Relaxed structures: Fm-3m Cu(100) on Pnnm CaBr2(100)

14 cells of Cu(100) on 3 of CaBr2(100), with [012] along [01-1]; the film is strained by +2.8% and −2.2% in the plane and +0.0% along its normal. The learned potential PET-MAD placed the film on the substrate, for up to three pairs of terminations. DFT then relaxed up to 6 Å on each side of the interface, with the rest of the substrate held and the rest of the film rigid, and the same atoms of each slab alone.

The interface (Br36Ca18Cu98), relaxed in r2SCAN+rVV10:
152
Lattice="4.3331 6.8963 0 -8.6662 6.8963 0 0 0 44.8" pbc="T T F"
Br 0 2.898 6.592
Br -4.333 9.795 6.592
Br 0 9.795 6.592
Ca -2.166 3.378 8.306
Ca -6.499 10.275 8.306
Ca -2.166 10.275 8.306
Br -4.333 4.471 9.948
Br 0 4.471 9.948
Br -6.501 7.845 9.866
Br -2.168 7.845 9.866
Br 2.165 7.845 9.866
Br -4.333 11.367 9.948
Ca -4.335 6.867 11.538
Ca -0.002 6.867 11.538
Ca -4.335 13.764 11.538
Br -6.5 5.697 13.031
Br -2.167 5.697 13.031
Br 2.167 5.697 13.031
Br 0 2.249 13.358
Br -4.333 9.145 13.358
Br 0 9.145 13.358
Ca -2.166 3.448 14.843
Ca 2.166 3.448 14.843
Ca -2.166 10.344 14.843
Br -4.333 4.648 16.328
Br 0 4.648 16.328
Br -4.333 11.544 16.328
Br -6.5 8.096 16.656
Br -2.166 8.096 16.656
Br 2.166 8.096 16.656
Ca 0 0 18.141
Ca -4.333 6.896 18.141
Ca 0 6.896 18.141
Br -6.5 5.697 19.626
Br -2.167 5.697 19.626
Br 2.167 5.697 19.626
Br 0 2.249 19.953
Br -4.333 9.145 19.953
Br 0 9.145 19.953
Ca -2.175 3.444 21.449
Ca 2.167 3.464 21.429
Ca -2.155 10.352 21.451
Br -0.012 4.926 22.63
Br -4.322 5.001 22.57
Br -4.323 11.863 22.573
Br -6.532 8.372 23.603
Br 2.129 8.344 23.668
Br -2.09 8.404 23.705
Ca -4.329 6.929 24.791
Ca -4.347 13.729 24.829
Ca 0.025 6.733 24.903
Br 2.266 4.809 25.426
Br -2.129 11.914 25.445
Br -2.279 4.94 25.487
Cu -6.194 6.43 27.637
Cu 0.648 2.395 27.718
Cu -1.814 2.903 27.718
Cu 1.22 4.928 27.675
Cu -1.21 5.449 27.695
Cu -3.706 5.91 27.732
Cu 1.856 7.411 27.726
Cu -0.59 7.881 27.745
Cu -3.082 8.326 27.7
Cu -5.521 8.823 27.688
Cu -2.463 10.762 27.671
Cu -4.94 11.332 27.683
Cu -0.016 0.037 27.807
Cu 0.032 10.283 27.756
Cu -0.279 3.935 29.427
Cu -5.25 4.914 29.437
Cu 0.323 6.37 29.447
Cu -4.63 7.356 29.441
Cu -4.015 9.853 29.421
Cu -6.483 10.324 29.434
Cu -3.389 12.284 29.437
Cu -0.926 1.487 29.499
Cu -2.763 4.415 29.467
Cu 2.793 5.89 29.471
Cu -2.147 6.883 29.481
Cu -7.074 7.856 29.463
Cu 0.947 8.858 29.491
Cu -1.554 9.352 29.459
Cu 0.639 2.45 31.236
Cu 1.256 4.904 31.247
Cu -1.215 5.398 31.247
Cu -3.699 5.897 31.25
Cu -6.174 6.379 31.241
Cu 1.865 7.366 31.245
Cu -0.605 7.869 31.237
Cu -3.093 8.366 31.233
Cu -5.545 8.854 31.232
Cu -2.464 10.827 31.245
Cu -4.936 11.309 31.247
Cu -4.312 13.774 31.238
Cu -1.834 2.955 31.259
Cu 0.006 10.336 31.251
Cu -0.913 1.463 33.023
Cu -0.294 3.926 33.023
Cu -2.77 4.418 33.023
Cu -5.246 4.911 33.023
Cu 2.801 5.896 33.023
Cu 0.325 6.389 33.023
Cu -2.151 6.881 33.023
Cu -4.627 7.374 33.023
Cu -7.103 7.867 33.023
Cu 0.944 8.852 33.023
Cu -1.532 9.344 33.023
Cu -4.008 9.837 33.023
Cu -6.484 10.329 33.023
Cu -3.389 12.3 33.023
Cu 0.636 2.449 34.776
Cu -1.84 2.942 34.776
Cu -4.316 3.434 34.776
Cu 1.255 4.912 34.776
Cu -1.221 5.405 34.776
Cu -3.697 5.897 34.776
Cu -6.173 6.39 34.776
Cu -8.649 6.883 34.776
Cu 1.874 7.375 34.776
Cu -0.602 7.868 34.776
Cu -3.078 8.36 34.776
Cu -5.554 8.853 34.776
Cu -2.459 10.823 34.776
Cu -4.935 11.316 34.776
Cu -0.915 1.462 36.553
Cu -0.296 3.925 36.553
Cu -2.772 4.417 36.553
Cu -5.248 4.91 36.553
Cu 2.799 5.895 36.553
Cu 0.323 6.388 36.553
Cu -2.153 6.88 36.553
Cu -4.629 7.373 36.553
Cu -7.105 7.865 36.553
Cu 0.942 8.851 36.553
Cu -1.534 9.343 36.553
Cu -4.01 9.836 36.553
Cu -6.486 10.328 36.553
Cu -3.391 12.299 36.553
Cu 0.634 2.446 38.269
Cu -1.842 2.939 38.269
Cu 1.253 4.91 38.269
Cu -1.223 5.402 38.269
Cu -3.699 5.895 38.269
Cu -6.175 6.387 38.269
Cu 1.872 7.372 38.269
Cu -0.604 7.865 38.269
Cu -3.08 8.358 38.269
Cu -5.556 8.85 38.269
Cu 0.015 10.328 38.269
Cu -2.461 10.821 38.269
Cu -4.937 11.313 38.269
Cu -4.318 13.776 38.269

The strained slab of Fm-3m Cu(100) alone (Cu98), relaxed in r2SCAN+rVV10:
98
Lattice="4.3331 6.8963 0 -8.6662 6.8963 0 0 0 24" pbc="T T F"
Cu 0.638 2.455 6.715
Cu -1.838 2.948 6.715
Cu -4.313 3.441 6.716
Cu 1.257 4.918 6.715
Cu -1.219 5.411 6.715
Cu -3.695 5.904 6.716
Cu -6.171 6.398 6.716
Cu -8.647 6.889 6.715
Cu 1.876 7.381 6.715
Cu -0.6 7.874 6.716
Cu -3.076 8.367 6.716
Cu -5.551 8.86 6.715
Cu -2.457 10.83 6.715
Cu -4.933 11.323 6.715
Cu -0.909 1.471 8.441
Cu -0.29 3.933 8.441
Cu -2.766 4.426 8.441
Cu -5.243 4.919 8.44
Cu 2.805 5.904 8.441
Cu 0.329 6.396 8.441
Cu -2.147 6.889 8.441
Cu -4.623 7.382 8.441
Cu -7.1 7.875 8.442
Cu 0.948 8.859 8.441
Cu -1.528 9.353 8.441
Cu -4.004 9.845 8.441
Cu -6.481 10.337 8.441
Cu -3.385 12.308 8.441
Cu 0.638 2.456 10.227
Cu -1.838 2.949 10.228
Cu -4.314 3.442 10.227
Cu 1.258 4.919 10.227
Cu -1.218 5.412 10.227
Cu -3.694 5.904 10.227
Cu -6.17 6.397 10.227
Cu -8.647 6.889 10.227
Cu 1.876 7.382 10.228
Cu -0.6 7.875 10.227
Cu -3.076 8.367 10.227
Cu -5.551 8.86 10.227
Cu -2.457 10.83 10.227
Cu -4.932 11.323 10.227
Cu -0.909 1.471 12.001
Cu -0.29 3.934 12.001
Cu -2.766 4.427 12.001
Cu -5.242 4.919 12.001
Cu 2.805 5.904 12.001
Cu 0.329 6.397 12.001
Cu -2.147 6.89 12.001
Cu -4.623 7.382 12.001
Cu -7.099 7.875 12.001
Cu 0.948 8.86 12.001
Cu -1.528 9.352 12.001
Cu -4.004 9.845 12.001
Cu -6.48 10.338 12.001
Cu -3.385 12.308 12.001
Cu 0.64 2.458 13.754
Cu -1.836 2.95 13.754
Cu -4.312 3.443 13.754
Cu 1.259 4.92 13.754
Cu -1.217 5.413 13.754
Cu -3.693 5.906 13.754
Cu -6.169 6.398 13.754
Cu -8.645 6.891 13.754
Cu 1.878 7.383 13.754
Cu -0.598 7.876 13.754
Cu -3.074 8.369 13.754
Cu -5.55 8.861 13.754
Cu -2.455 10.832 13.754
Cu -4.931 11.324 13.754
Cu -0.911 1.47 15.531
Cu -0.292 3.933 15.531
Cu -2.768 4.425 15.531
Cu -5.244 4.918 15.531
Cu 2.803 5.903 15.531
Cu 0.327 6.396 15.531
Cu -2.149 6.888 15.531
Cu -4.625 7.381 15.531
Cu -7.101 7.874 15.531
Cu 0.946 8.859 15.531
Cu -1.53 9.351 15.531
Cu -4.006 9.844 15.531
Cu -6.482 10.336 15.531
Cu -3.387 12.307 15.531
Cu 0.638 2.455 17.248
Cu -1.838 2.947 17.248
Cu -4.314 3.44 17.248
Cu 1.257 4.918 17.248
Cu -1.219 5.41 17.248
Cu -3.695 5.903 17.248
Cu -6.171 6.395 17.248
Cu -8.647 6.888 17.248
Cu 1.876 7.381 17.248
Cu -0.6 7.873 17.248
Cu -3.076 8.366 17.248
Cu -5.552 8.858 17.248
Cu -2.457 10.829 17.248
Cu -4.933 11.321 17.248
